Relaxed surfaces of La2Ni2I (P63/mmc)

Miller indices refer to the conventional cell with roughly a = 4.1 Å, c = 17.2 Å. A slab's termination, or an adsorbate's site, needn't be the most stable one. Unless it was free, the lattice is the bulk crystal's, which may come from another functional.

A (0001) slab (2 I, 4 La and 4 Ni atoms), relaxed in r2SCAN+rVV10 with the first 4 atoms held:
10
Lattice="4.0982 0 0 -2.0491 3.5491 0 0 0 30.7198" pbc="T T F"
I 0 0 14.074
La 0 2.366 16.645
Ni 0 0 18.487
Ni 2.049 1.183 18.487
La 2.049 1.183 7.93
Ni 0 0 9.642
Ni 0 2.366 9.648
La 2.049 1.183 11.527
La 0 2.366 20.459
I 0 0 22.732

A (10-14) slab (8 I, 16 La and 16 Ni atoms), relaxed in r2SCAN+rVV10:
40
Lattice="4.0982 0 0 0 22.6515 0 0 0 25.7805" pbc="T T F"
La 2.049 4.009 8.119
Ni 0 2.403 8.281
I 0 7.125 8.4
La 0 22.081 8.377
I 0 18.571 8.45
Ni 2.049 1.275 8.81
La 0 14.506 8.92
Ni 2.049 12.854 9.115
La 2.049 9.974 9.249
Ni 0 11.896 9.792
Ni 2.049 22.451 10.617
La 2.049 19.685 11.007
La 0 1.838 11.089
I 2.049 16.011 11.306
I 2.049 4.725 11.352
Ni 0 10.357 11.535
Ni 0 21.663 11.548
La 0 7.614 11.915
La 2.049 12.402 12.007
Ni 2.049 9.561 12.425
Ni 0 20.171 13.355
La 0 17.33 13.773
La 2.049 22.119 13.866
Ni 2.049 8.07 14.232
Ni 2.049 19.375 14.245
I 0 2.356 14.429
I 0 13.721 14.475
La 2.049 5.243 14.692
La 0 10.047 14.774
Ni 0 7.281 15.164
Ni 2.049 17.836 15.988
La 0 19.758 16.531
Ni 0 16.878 16.666
La 2.049 15.226 16.861
Ni 0 5.805 16.97
I 2.049 11.161 17.33
La 2.049 7.651 17.404
I 2.049 22.608 17.381
Ni 2.049 4.678 17.499
La 0 3.072 17.662

A (10-14) slab (12 I, 24 La and 24 Ni atoms), relaxed in r2SCAN+rVV10:
60
Lattice="4.0982 0 0 0 22.6515 0 0 0 31.3117" pbc="T T F"
La 2.049 4.043 8.095
Ni 0 2.426 8.206
I 0 7.13 8.348
La 0 22.068 8.29
I 0 18.527 8.395
Ni 2.049 1.283 8.698
La 0 14.614 8.936
Ni 2.049 12.935 9.039
La 2.049 10.003 9.158
Ni 0 11.941 9.674
Ni 2.049 22.446 10.501
La 0 1.839 10.985
La 2.049 19.66 10.958
I 2.049 16.08 11.34
I 2.049 4.739 11.351
Ni 0 10.379 11.409
Ni 0 21.65 11.437
La 0 7.61 11.869
La 2.049 12.422 11.894
Ni 2.049 9.576 12.31
Ni 0 20.172 13.286
La 2.049 22.141 13.707
La 0 17.418 13.863
Ni 2.049 8.105 14.171
I 0 2.454 14.279
I 0 13.816 14.284
Ni 2.049 19.4 14.261
La 0 10.07 14.602
La 2.049 5.356 14.768
Ni 0 7.333 15.159
Ni 2.049 17.951 16.153
La 0 19.928 16.543
La 2.049 15.213 16.71
I 2.049 0.178 17.033
I 2.049 11.468 17.027
Ni 0 5.884 17.051
Ni 0 17.179 17.141
La 2.049 7.866 17.449
La 0 3.143 17.605
Ni 2.049 5.111 18.026
Ni 0 15.707 19.002
La 0 12.862 19.418
La 2.049 17.674 19.443
Ni 2.049 3.634 19.875
Ni 2.049 14.905 19.903
I 0 9.204 19.971
I 0 20.544 19.961
La 2.049 0.794 20.327
La 0 5.624 20.353
Ni 0 2.838 20.811
Ni 2.049 13.342 21.637
La 0 15.28 22.154
Ni 0 12.349 22.273
La 2.049 10.67 22.375
Ni 0 1.349 22.614
I 2.049 6.757 22.917
La 2.049 3.216 23.022
I 2.049 18.154 22.964
Ni 2.049 0.206 23.106
La 0 21.241 23.217

A (10-12) slab (8 I, 16 La and 16 Ni atoms), relaxed in r2SCAN+rVV10:
40
Lattice="4.0982 0 0 0 19.0246 0 0 0 29.6322" pbc="T T F"
La 0 12.673 7.877
Ni 2.049 11.151 8.498
Ni 0 10.473 9.428
I 0 5.559 9.506
La 2.049 8.483 9.502
I 2.049 14.963 9.59
La 2.049 2.562 10.111
Ni 0 1.047 10.713
La 2.049 11.674 11.356
Ni 2.049 0.139 11.528
La 0 17.224 11.523
Ni 0 9.575 11.554
Ni 2.049 9.1 12.642
La 0 7.097 12.766
I 2.049 4.196 13.032
I 0 13.789 13.117
La 0 1.339 13.541
Ni 2.049 18.288 13.671
La 0 10.29 14.66
Ni 2.049 8.284 14.844
Ni 0 17.848 14.788
La 2.049 15.842 14.972
Ni 0 7.843 15.962
La 2.049 5.768 16.092
I 2.049 12.342 16.515
I 0 2.911 16.6
La 2.049 0.01 16.867
Ni 0 17.031 16.991
Ni 0 6.967 18.104
La 2.049 8.907 18.109
Ni 2.049 16.557 18.078
La 0 14.457 18.276
Ni 2.049 6.059 18.919
La 0 4.544 19.521
I 0 11.168 20.042
I 2.049 1.548 20.126
La 0 17.648 20.13
Ni 2.049 15.658 20.205
Ni 0 14.98 21.134
La 2.049 13.458 21.755

A (10-12) slab (12 I, 24 La and 24 Ni atoms), relaxed in r2SCAN+rVV10:
60
Lattice="4.0982 0 0 0 19.0246 0 0 0 36.2179" pbc="T T F"
La 0 12.593 7.791
Ni 2.049 11.07 8.411
La 2.049 8.412 9.436
Ni 0 10.405 9.353
I 0 5.491 9.454
I 2.049 14.896 9.485
La 2.049 2.503 10.071
Ni 0 0.972 10.639
La 2.049 11.625 11.268
Ni 2.049 0.049 11.45
Ni 0 9.52 11.484
La 0 17.131 11.45
Ni 2.049 9.064 12.56
La 0 7.031 12.718
I 2.049 4.143 12.997
I 0 13.76 13.014
La 0 1.247 13.462
Ni 2.049 18.2 13.602
La 0 10.268 14.554
Ni 0 17.756 14.731
Ni 2.049 8.236 14.756
La 2.049 15.749 14.95
Ni 0 7.805 15.885
La 2.049 5.775 16.102
I 0 2.877 16.447
I 2.049 12.395 16.413
La 2.049 18.942 16.756
Ni 0 16.943 16.964
La 2.049 9.009 17.879
Ni 0 6.98 18.102
Ni 2.049 16.502 18.116
La 0 14.473 18.339
Ni 2.049 6.54 19.254
La 0 4.541 19.462
I 2.049 1.581 19.771
I 0 11.088 19.805
La 0 17.707 20.116
Ni 2.049 15.678 20.333
La 0 7.734 21.268
Ni 2.049 5.727 21.487
Ni 0 15.247 21.462
La 2.049 13.214 21.664
Ni 0 5.283 22.616
La 2.049 3.211 22.756
I 0 0.315 23.221
I 2.049 9.723 23.204
La 2.049 16.452 23.5
Ni 0 14.419 23.658
Ni 2.049 13.963 24.733
Ni 0 4.409 24.768
La 2.049 6.352 24.768
La 0 11.858 24.95
Ni 2.049 3.486 25.579
La 0 1.955 26.147
I 0 8.587 26.733
La 0 15.07 26.782
I 2.049 17.992 26.764
Ni 2.049 13.078 26.865
Ni 0 12.413 27.807
La 2.049 10.89 28.427

A (21-32) slab (16 I, 32 La and 32 Ni atoms), relaxed in r2SCAN+rVV10:
80
Lattice="10.8428 0 0 -3.0979 17.8535 0 0 0 26.5803" pbc="T T F"
La 0.951 14.001 7.94
I -0.648 7.81 8.361
Ni 3.742 12.887 8.364
La 8.216 10.761 8.493
I 3.249 16.906 8.471
Ni 5.992 12.446 8.683
La 1.484 4.895 8.833
Ni 4.244 3.797 9.136
Ni -0.703 12.502 9.327
La 7.779 14.177 9.288
La 8.56 1.8 9.368
Ni 6.509 3.52 9.419
I -0.668 16.68 9.642
I 6.252 7.973 9.706
La 4.067 10.632 9.683
Ni 1.729 12.488 9.657
La 8.482 5.327 10.117
Ni -0.083 3.612 10.212
La 4.749 1.497 10.462
Ni 2.454 3.405 10.683
La 3.916 14.165 10.66
Ni 6.198 12.163 10.912
I 2.37 7.619 11.035
La 0.152 10.329 11.025
Ni 8.557 12.052 11.061
I 6.307 16.681 11.157
La 4.701 5.097 11.422
Ni 6.985 3.099 11.606
La 0.94 1.343 11.863
Ni 2.252 12.053 11.937
La -0.056 13.915 11.901
Ni 9.315 3.046 11.954
La 7.013 10.098 12.432
Ni 4.518 11.965 12.492
I 9.338 7.488 12.589
I 2.316 16.449 12.641
Ni 3.201 3.003 12.873
La 0.802 4.905 12.852
La 7.828 1.069 13.288
Ni 5.455 2.92 13.312
Ni -1.583 11.91 13.268
La 6.887 13.761 13.293
La 3.071 9.925 13.728
Ni 0.672 11.827 13.708
I -1.542 16.234 13.939
I 5.377 7.342 13.991
Ni 10.197 2.865 14.088
La 7.703 4.731 14.149
Ni 1.62 2.776 14.644
Ni 5.4 11.784 14.626
La 3.928 0.915 14.679
La 2.932 13.487 14.717
Ni 7.73 11.731 14.974
La -0.828 9.733 15.158
I 5.31 16.002 15.424
Ni 6.158 2.777 15.519
I 1.502 7.211 15.545
La 3.72 4.501 15.556
Ni 8.517 2.667 15.668
La -0.044 0.665 15.92
Ni 1.418 11.425 15.897
La -0.877 13.333 16.118
Ni 3.956 11.218 16.368
La 6.233 9.503 16.463
Ni 2.143 2.342 16.924
La -0.194 4.198 16.897
I 8.463 6.856 16.875
I 1.442 16.003 16.938
Ni 8.206 11.309 17.162
La 6.156 13.03 17.212
La 6.936 0.653 17.292
Ni 4.575 2.328 17.254
Ni -0.371 11.033 17.445
La 2.388 9.935 17.748
Ni 8.723 2.384 17.898
La 6.5 4.069 18.087
I -2.474 15.777 18.109
Ni 0.131 1.943 18.216
I 4.521 7.02 18.219
La 2.921 0.829 18.64

A (0001) slab (4 I, 8 La and 8 Ni atoms), relaxed in r2SCAN+rVV10:
20
Lattice="4.0982 0 0 0 7.0983 0 0 0 33.2907" pbc="T T F"
I 0 6.625 7.986
La 2.049 5.476 10.394
La 0 1.791 10.471
Ni 2.049 0.964 12.246
Ni 2.049 3.317 12.184
Ni 0 4.492 12.244
Ni 0 6.839 12.299
La 0 2.428 14.07
La 2.049 5.957 14.078
I 0 0.005 16.647
I 2.049 3.544 16.643
La 2.049 1.121 19.22
La 0 4.691 19.213
Ni 0 2.585 21.045
Ni 2.049 3.809 20.991
Ni 2.049 6.156 21.047
Ni 0 0.232 21.107
La 2.049 1.758 22.819
La 0 5.171 22.897
I 2.049 4.023 25.305

A (10-13) slab (16 I, 32 La and 32 Ni atoms), relaxed in r2SCAN+rVV10:
80
Lattice="8.1964 0 0 2.0491 20.6135 0 0 0 27.7961" pbc="T T F"
I 8.198 0.039 7.672
La 6.149 16.786 8.467
La 2.051 17.12 8.603
Ni 4.04 15.338 8.872
Ni 8.256 15.339 8.872
I 2.049 9.523 8.969
I 6.15 9.535 8.972
La 8.198 6.405 9.095
La 4.101 6.474 9.123
La 4.096 12.458 9.39
La 8.203 12.459 9.39
Ni 2.083 4.86 9.485
Ni 6.116 4.862 9.492
Ni 2.05 14.375 9.599
Ni 6.148 14.457 9.672
La 1.976 1.918 9.854
La 6.226 1.918 9.857
Ni 4.099 3.762 10.078
Ni 8.198 3.876 10.199
I 4.156 18.834 10.686
I 8.142 18.834 10.685
Ni 6.146 13.138 11.591
Ni 2.049 13.169 11.586
La 4.092 15.233 11.762
La 8.201 15.234 11.762
Ni 4.099 2.619 12.086
Ni 8.197 2.552 12.121
I 4.098 7.585 12.241
I 8.197 7.587 12.222
La 2.058 4.667 12.315
La 6.139 4.667 12.324
La 2.049 10.522 12.401
La 6.15 10.515 12.407
Ni 4.1 12.505 12.617
Ni 8.193 12.506 12.617
La 2.052 20.551 12.974
La 6.15 20.573 12.96
Ni 2.059 1.944 13.136
Ni 6.138 1.944 13.137
I 6.147 16.924 13.914
I 2.049 16.97 13.882
Ni 4.088 11.337 14.661
Ni 8.205 11.337 14.659
La 2.047 13.321 14.837
La 6.144 13.344 14.822
Ni 2.047 0.776 15.179
Ni 6.15 0.775 15.179
La 4.098 2.759 15.395
La 8.194 2.765 15.389
La 4.089 8.614 15.481
La 8.205 8.614 15.472
I 2.049 5.696 15.555
I 6.146 5.694 15.574
Ni 2.048 10.662 15.71
Ni 6.147 10.729 15.675
La 4.104 18.661 16.034
La 8.192 18.661 16.034
Ni 4.098 0.111 16.21
Ni 8.197 0.143 16.205
I 4.041 15.06 17.111
I 8.251 15.06 17.111
Ni 6.146 9.405 17.597
Ni 2.048 9.518 17.718
La 4.172 11.362 17.942
La 8.118 11.362 17.939
Ni 2.048 19.437 18.124
Ni 6.147 19.519 18.197
Ni 4.064 8.421 18.311
Ni 8.228 8.419 18.304
La 2.051 0.823 18.406
La 6.14 0.821 18.406
La 2.046 6.806 18.673
La 6.146 6.876 18.701
I 8.193 3.745 18.825
I 4.099 3.758 18.827
Ni 4.156 18.556 18.924
Ni 8.137 18.555 18.924
La 6.145 16.774 19.193
La 2.047 17.108 19.329
I 6.146 13.241 20.124

A (10-15) slab (20 I, 40 La and 40 Ni atoms), relaxed in r2SCAN+rVV10 with the first 30 atoms held:
100
Lattice="8.1964 0 0 2.0491 25.0291 0 0 0 28.1544" pbc="T T F"
La 4.098 23.568 11.837
La 8.196 23.568 11.837
Ni 4.098 20.592 12.2
Ni 8.196 20.592 12.2
I 4.098 1.191 12.826
I 8.196 1.191 12.826
Ni 2.049 6.819 13.451
Ni 6.147 6.819 13.451
La 2.049 3.843 13.814
La 6.147 3.843 13.814
La 4.098 8.957 13.923
La 8.196 8.957 13.923
Ni 4.098 18.914 13.869
Ni 8.196 18.914 13.869
I 4.098 12.447 14.077
I 8.196 12.447 14.077
La 4.098 15.938 14.231
La 8.196 15.938 14.231
Ni 4.098 5.98 14.286
Ni 8.196 5.98 14.286
La 2.049 21.052 14.34
La 6.147 21.052 14.34
Ni 2.049 18.076 14.703
Ni 6.147 18.076 14.703
I 4.098 23.704 15.329
I 8.196 23.704 15.329
Ni 4.098 4.303 15.954
Ni 8.196 4.303 15.954
La 4.098 1.327 16.317
La 8.196 1.327 16.317
I 8.376 6.792 7.66
La 2.209 9.232 8.805
La 6.399 9.249 8.816
Ni 2.082 12.233 8.824
Ni 6.236 12.252 8.832
La 4.13 13.956 8.891
La 8.234 13.952 8.916
I 4.158 17.721 8.886
I 8.257 17.716 8.889
La 4.173 21.193 9.188
La 8.271 21.189 9.187
Ni 4.14 24.313 9.203
Ni 8.25 24.311 9.206
La 4.141 0.95 9.398
La 8.239 0.958 9.396
Ni 8.261 11.163 9.437
Ni 4.161 11.265 9.437
Ni 2.095 23.156 9.669
Ni 6.192 23.17 9.674
I 6.213 3.768 10.14
I 2.135 3.758 10.158
Ni 4.195 9.373 10.902
Ni 8.3 9.399 11.032
La 8.352 6.445 11.2
La 4.256 6.406 11.281
Ni 2.051 21.438 11.308
Ni 6.151 21.445 11.308
La 2.052 11.519 11.538
La 6.126 11.523 11.539
I 2.068 15.039 11.51
I 6.167 15.043 11.509
La 2.137 18.525 11.611
La 6.232 18.529 11.609
Ni 2.164 8.477 11.755
Ni 6.22 8.484 11.756
Ni 1.934 16.418 16.4
Ni 6.074 16.411 16.399
La 1.961 6.37 16.543
La 6.063 6.366 16.545
I 2.03 9.856 16.645
I 6.127 9.852 16.645
La 2.047 13.376 16.616
La 6.168 13.372 16.615
Ni 2.047 3.457 16.846
Ni 6.144 3.45 16.846
La 8.038 18.488 16.873
La 3.943 18.45 16.955
Ni 3.994 15.496 17.122
Ni 8.099 15.521 17.252
I 1.963 21.137 17.997
I 6.081 21.127 18.015
Ni 2.003 1.739 18.485
Ni 6.103 1.725 18.481
Ni 8.134 13.63 18.718
Ni 4.034 13.732 18.717
La 4.056 23.937 18.758
La 8.154 23.945 18.757
Ni 4.044 0.584 18.948
Ni 8.155 0.582 18.951
La 4.023 3.705 18.967
La 8.121 3.702 18.966
La 4.061 10.943 19.239
I 4.038 7.179 19.266
I 8.136 7.174 19.268
La 8.164 10.939 19.263
Ni 6.059 12.643 19.322
Ni 2.016 12.662 19.33
La 5.896 15.646 19.338
La 1.89 15.663 19.35
I 3.918 18.103 20.494

A (10-15) slab (10 I, 20 La and 20 Ni atoms), relaxed in r2SCAN+rVV10 with the first 17 atoms held:
50
Lattice="4.0982 0 0 2.0491 25.0291 0 0 0 27.5287" pbc="T T F"
Ni 2.049 18.076 11.574
I 4.098 23.704 12.2
Ni 4.098 4.303 12.826
La 4.098 1.327 13.189
Ni 2.049 16.398 13.243
La 2.049 6.44 13.297
I 2.049 9.931 13.451
La 2.049 13.422 13.606
Ni 2.049 3.464 13.66
La 4.098 18.536 13.714
Ni 4.098 15.559 14.077
I 2.049 21.188 14.703
Ni 2.049 1.787 15.329
Ni 4.098 13.882 15.746
La 4.098 23.839 15.691
La 4.098 3.924 15.8
I 4.098 7.415 15.954
La 4.098 6.784 8.171
Ni 4.098 9.724 8.221
La 2.049 11.427 8.278
I 2.049 15.212 8.272
La 2.049 18.695 8.598
Ni 2.049 21.789 8.697
Ni 2.049 8.652 8.77
La 4.098 23.437 8.819
Ni 4.098 20.62 9.103
I 4.098 1.269 9.45
Ni 2.049 6.824 10.31
La 2.049 3.893 10.648
Ni 4.098 18.935 10.732
La 4.098 8.978 10.924
I 4.098 12.509 10.876
La 4.098 16 10.998
Ni 4.098 5.96 11.12
La 2.049 21.028 11.349
La 4.098 10.902 15.982
Ni 4.098 0.949 16.192
La 2.049 15.944 16.338
Ni 2.049 12.938 16.502
I 4.098 18.64 17.322
Ni 2.049 24.25 17.825
Ni 2.049 11.199 18.094
La 2.049 21.422 18.125
La 2.049 1.27 18.257
Ni 4.098 23.119 18.309
I 2.049 4.729 18.554
La 2.049 8.466 18.577
Ni 4.098 10.173 18.718
La 4.098 13.198 18.781
I 2.049 15.624 19.769

A (10-13) slab (8 I, 16 La and 16 Ni atoms), relaxed in r2SCAN+rVV10 with the first 17 atoms held:
40
Lattice="4.0982 0 0 2.0491 20.6135 0 0 0 27.098" pbc="T T F"
Ni 4.098 17.67 11.427
La 2.049 19.858 11.366
I 2.049 2.057 11.68
Ni 2.049 7.058 11.934
La 4.098 4.87 11.995
Ni 2.049 17.059 12.44
La 4.098 14.871 12.502
I 4.098 11.447 13.2
La 4.098 8.024 13.898
Ni 2.049 5.836 13.96
La 4.098 18.025 14.405
Ni 2.049 15.837 14.466
I 4.098 0.224 14.72
La 2.049 3.037 15.034
Ni 4.098 5.225 14.973
La 2.049 13.038 15.541
Ni 4.098 15.226 15.479
La 4.098 11.195 7.664
Ni 2.049 9.608 8.139
La 2.049 0.981 8.421
I 4.098 3.946 8.391
Ni 2.049 19.909 8.641
La 2.049 6.769 8.957
Ni 4.098 8.889 9.023
Ni 4.098 18.949 9.414
La 2.049 16.871 9.477
I 2.049 13.357 9.764
La 2.049 9.865 10.94
Ni 4.098 7.645 10.979
I 2.049 9.594 16.241
Ni 4.098 3.952 16.955
La 2.049 6.077 17.188
La 2.049 16.083 17.439
Ni 4.098 13.892 17.457
Ni 2.049 3.024 17.759
La 4.098 1.326 17.977
I 4.098 18.915 17.981
Ni 2.049 13.032 18.285
La 4.098 11.247 18.52
I 4.098 7.825 19.297

A (10-15) slab (10 I, 20 La and 20 Ni atoms), relaxed in r2SCAN+rVV10 with the first 19 atoms held:
50
Lattice="4.0982 0 0 2.0491 25.0291 0 0 0 28.5715" pbc="T T F"
Ni 4.098 9.336 12.409
La 4.098 6.359 12.771
Ni 2.049 21.431 12.826
La 2.049 11.473 12.88
I 2.049 14.964 13.034
Ni 2.049 8.497 13.243
La 2.049 18.454 13.189
La 4.098 23.568 13.297
Ni 4.098 20.592 13.66
I 4.098 1.191 14.286
Ni 2.049 6.819 14.911
La 2.049 3.843 15.274
Ni 4.098 18.914 15.329
La 4.098 8.957 15.383
I 4.098 12.447 15.537
Ni 4.098 5.98 15.746
La 4.098 15.938 15.691
La 2.049 21.052 15.8
Ni 2.049 18.076 16.163
La 2.049 23.911 8.17
Ni 4.098 1.872 8.328
La 2.049 3.507 8.349
Ni 2.049 0.688 8.713
I 4.098 6.427 9.055
Ni 2.049 12.132 10.191
La 2.049 9.005 10.29
Ni 4.098 23.993 10.333
La 4.098 13.88 10.386
I 4.098 17.565 10.436
La 4.098 21.029 10.706
Ni 4.098 11.112 10.81
La 4.098 1.073 10.957
Ni 2.049 23.094 11.119
I 2.049 3.777 11.705
I 4.098 23.624 16.849
Ni 4.098 4.255 17.342
La 4.098 1.293 17.617
Ni 2.049 16.304 17.769
La 2.049 6.397 17.99
I 2.049 9.88 18.049
Ni 2.049 3.366 18.173
La 2.049 13.518 18.182
La 4.098 18.402 18.292
Ni 4.098 15.271 18.371
I 2.049 20.996 19.519
Ni 2.049 1.68 19.826
La 4.098 23.905 20.201
Ni 4.098 0.504 20.296
La 4.098 3.573 20.375
I 4.098 6.847 20.668

A (10-16) slab (10 I, 20 La and 20 Ni atoms), relaxed in r2SCAN+rVV10 with the first 16 atoms held:
50
Lattice="4.0982 0 0 0 27.6589 0 0 0 26.9645" pbc="T T F"
La 2.049 10.534 11.88
Ni 2.049 7.537 11.972
I 0 0.167 12.35
I 2.049 13.996 12.35
Ni 2.049 20.456 12.727
La 2.049 17.459 12.819
La 0 22.542 13.39
Ni 2.049 5.715 13.482
Ni 0 19.545 13.482
La 2.049 2.718 13.574
La 0 7.802 14.145
Ni 0 4.805 14.237
I 0 11.264 14.615
I 2.049 25.093 14.615
Ni 0 17.723 14.992
La 0 14.726 15.084
I 0 6.111 7.794
La 2.049 23.347 8.29
Ni 2.049 26.307 8.77
La 0 0.281 8.954
La 2.049 8.447 8.97
Ni 0 25.092 9.001
Ni 2.049 11.512 9.255
La 0 13.205 9.612
Ni 0 10.419 9.778
I 2.049 2.96 9.994
I 0 16.832 9.992
Ni 0 23.218 10.439
La 0 20.268 10.548
La 0 5.537 11.198
Ni 0 8.539 11.245
Ni 2.049 22.251 11.166
La 2.049 25.243 11.291
La 0 0.006 15.682
Ni 0 2.968 15.688
La 2.049 19.707 15.717
Ni 2.049 16.796 15.838
Ni 2.049 2.012 16.44
La 2.049 5.02 16.521
I 2.049 8.467 16.889
I 0 22.234 17.105
Ni 2.049 14.85 17.266
La 2.049 12.004 17.356
Ni 0 13.695 17.666
Ni 2.049 0.179 17.921
La 0 16.654 17.984
La 2.049 25.012 17.99
Ni 0 26.626 18.27
La 0 2.018 18.641
I 0 5.249 19.234

A (10-16) slab (10 I, 20 La and 20 Ni atoms), relaxed in r2SCAN+rVV10 with the first 19 atoms held:
50
Lattice="4.0982 0 0 0 27.6589 0 0 0 26.587" pbc="T T F"
Ni 0 2.816 11.217
Ni 2.049 16.645 11.217
La 2.049 13.648 11.309
La 0 18.732 11.88
Ni 0 15.735 11.972
I 2.049 8.364 12.35
I 0 22.194 12.35
Ni 0 0.994 12.727
La 0 25.656 12.819
La 2.049 3.08 13.39
Ni 2.049 0.083 13.482
Ni 0 13.913 13.482
La 0 10.916 13.574
La 2.049 15.999 14.145
Ni 2.049 13.002 14.237
I 0 5.632 14.615
I 2.049 19.461 14.615
Ni 2.049 25.921 14.992
La 2.049 22.924 15.084
I 0 0.567 7.69
I 2.049 14.231 7.847
La 0 3.803 8.271
Ni 0 6.834 8.704
Ni 2.049 5.616 9.02
La 2.049 8.459 8.966
La 0 16.546 9.026
Ni 0 19.673 9.274
La 2.049 21.391 9.618
Ni 2.049 18.599 9.826
I 0 11.123 10.009
I 2.049 24.982 10.081
La 2.049 0.805 10.397
Ni 2.049 3.789 10.498
La 0 5.776 11.276
La 0 0.273 15.687
La 2.049 8.215 15.673
Ni 2.049 11.208 15.799
Ni 0 25.01 15.837
La 0 13.219 16.392
Ni 0 10.246 16.506
I 0 16.62 16.975
I 2.049 2.771 17.112
Ni 0 23.059 17.258
La 0 20.223 17.362
Ni 2.049 21.908 17.671
La 0 5.548 18.009
Ni 0 8.384 17.953
La 2.049 24.883 17.96
Ni 2.049 7.173 18.211
La 2.049 10.143 18.653
